Relaxed structures: Fm-3m ScSe(100) on Fm-3m LiBr(100)

1 cell of ScSe(100) on 1 of LiBr(100), with [01-1] along [011]; the film is strained by −0.2% and −0.2% in the plane and +0.3% along its normal. The learned potential PET-MAD placed the film on the substrate, for up to three pairs of terminations. DFT then relaxed up to 6 Å on each side of the interface, with the rest of the substrate held and the rest of the film rigid, and the same atoms of each slab alone.

The interface (7 Br, 7 Li, 5 Sc and 5 Se atoms), relaxed in r2SCAN+rVV10:
24
Lattice="3.8478 0 0 0 3.8478 0 0 0 44.8" pbc="T T F"
Br 1.925 1.92 7.299
Li 0.002 0.001 7.534
Li 1.936 1.931 10.012
Br 0.002 3.845 10.096
Li 0 0 12.779
Br 1.924 1.924 12.779
Br 0 0 15.5
Li 1.924 1.924 15.5
Li 0 0 18.221
Br 1.924 1.924 18.221
Br 0.005 0 20.945
Li 1.93 1.922 20.945
Li 0.008 0.001 23.724
Br 1.933 1.926 23.67
Se 0.008 0.005 26.374
Sc 1.931 1.929 26.657
Sc 0.007 0.008 29.139
Se 1.931 1.932 29.252
Se 0.007 0.012 31.914
Sc 1.931 1.936 31.914
Se 1.928 1.926 34.564
Sc 0.006 0.002 34.707
Sc 1.929 1.926 37.132
Se 0.005 0.002 37.492

The strained slab of Fm-3m ScSe(100) alone (5 Sc and 5 Se atoms), relaxed in r2SCAN+rVV10:
10
Lattice="3.8478 0 0 0 3.8478 0 0 0 25.6" pbc="T T F"
Se 0.008 0.027 7.174
Sc 1.932 1.95 7.609
Sc 0.01 0.028 9.981
Se 1.933 1.952 10.163
Se 0.013 0.034 12.807
Sc 1.937 1.957 12.807
Se 1.934 1.948 15.457
Sc 0.012 0.023 15.6
Sc 1.935 1.948 18.025
Se 0.011 0.023 18.385
